Relaxed structures from a DFT study of rutile TiO2 with 2 La for Ti and 1 O vacancy in 8 formula units; lowest arrangement found, (101) film clamped to the lattice of MoO2

They can include metastable forms, forms that only their symmetry keeps from distorting, and reference structures, such as a clean host or a free molecule. Many lattices were held, and may come from another functional. Learned potentials proposed many of the starting structures, and made any amorphous part.

A crystal, started in the rutile structure (2 La, 15 O and 6 Ti atoms), relaxed in r2SCAN+rVV10 while clamped as a (101) film:
23
Lattice="5.3824 5.3161 0.7414 4.3703 -4.3474 0.3586 -5.0359 -0.6559 -6.9054" pbc="T T T"
O -1.182 3.092 -6.348
O 1.213 -3.016 -6.157
Ti 0.326 0.37 -6.174
O 1.558 1.668 -5.906
O -1.121 0.533 -4.898
Ti 2.291 -2.11 -4.795
O 0.854 -0.825 -4.693
O 3.844 1.287 -4.414
O 1.548 3.843 -4.34
Ti 2.399 2.274 -4.045
Ti -0.542 -0.66 -3.417
O 2.967 -1.651 -3.127
O 3.62 3.35 -2.784
La 4.331 0.06 -2.383
O 1.861 1.613 -2.381
O 0.595 -1.524 -2.135
O 3.294 -3.827 -1.728
Ti 2.183 -2.308 -1.515
Ti 2.777 2.745 -1.023
O 4.26 1.626 -0.683
O 2.915 -1.051 -0.577
O 6.057 -0.072 -0.626
La 0.531 0.109 -0.248

A crystal, started in the rutile structure (2 La, 15 O and 6 Ti atoms), relaxed in LDA while clamped as a (101) film:
23
Lattice="5.3622 5.2809 0.7132 4.3249 -4.3103 0.3451 -5.0041 -0.6319 -6.7996" pbc="T T T"
O -1.167 3.112 -6.283
O 1.213 -2.98 -6.078
Ti 0.339 0.387 -6.088
O 1.583 1.669 -5.829
Ti 2.276 -2.07 -4.752
O -1.096 0.556 -4.829
O 0.844 -0.809 -4.63
O 3.848 1.31 -4.353
O 1.509 3.813 -4.286
Ti 2.386 2.265 -4.006
Ti -0.549 -0.642 -3.37
O 2.922 -1.628 -3.081
O 3.573 3.361 -2.773
La 4.27 0.064 -2.357
O 1.891 1.572 -2.357
O 0.573 -1.503 -2.101
O 3.278 -3.77 -1.706
Ti 2.147 -2.279 -1.485
Ti 2.776 2.728 -1.04
O 4.257 1.64 -0.687
O 2.858 -1.003 -0.567
O 5.981 -0.09 -0.634
La 0.538 0.122 -0.244

A crystal, started in the rutile structure (2 La, 15 O and 6 Ti atoms), loosely relaxed in PBEsol while clamped as a (101) film:
23
Lattice="5.4777 5.4082 0.6434 4.3361 -4.2961 0.3528 -5.1671 -0.699 -6.7919" pbc="T T T"
O 1.051 -2.956 -6.072
Ti 0.209 0.449 -6.094
O 3.051 -1.187 -5.933
O 1.473 1.728 -5.847
O -1.25 0.537 -4.833
Ti 2.158 -2.042 -4.742
O 0.749 -0.745 -4.616
O 3.789 1.354 -4.38
O 1.484 3.912 -4.325
Ti 2.34 2.344 -4.04
Ti -0.665 -0.661 -3.362
O 2.879 -1.601 -3.082
O 3.58 3.446 -2.815
La 4.242 0.1 -2.368
O 1.829 1.678 -2.379
O 0.502 -1.515 -2.091
O 3.218 -3.768 -1.673
Ti 2.095 -2.26 -1.483
Ti 2.769 2.804 -1.059
O 4.255 1.708 -0.727
O 2.816 -0.982 -0.558
O 6.011 0.023 -0.644
La 0.524 0.165 -0.229
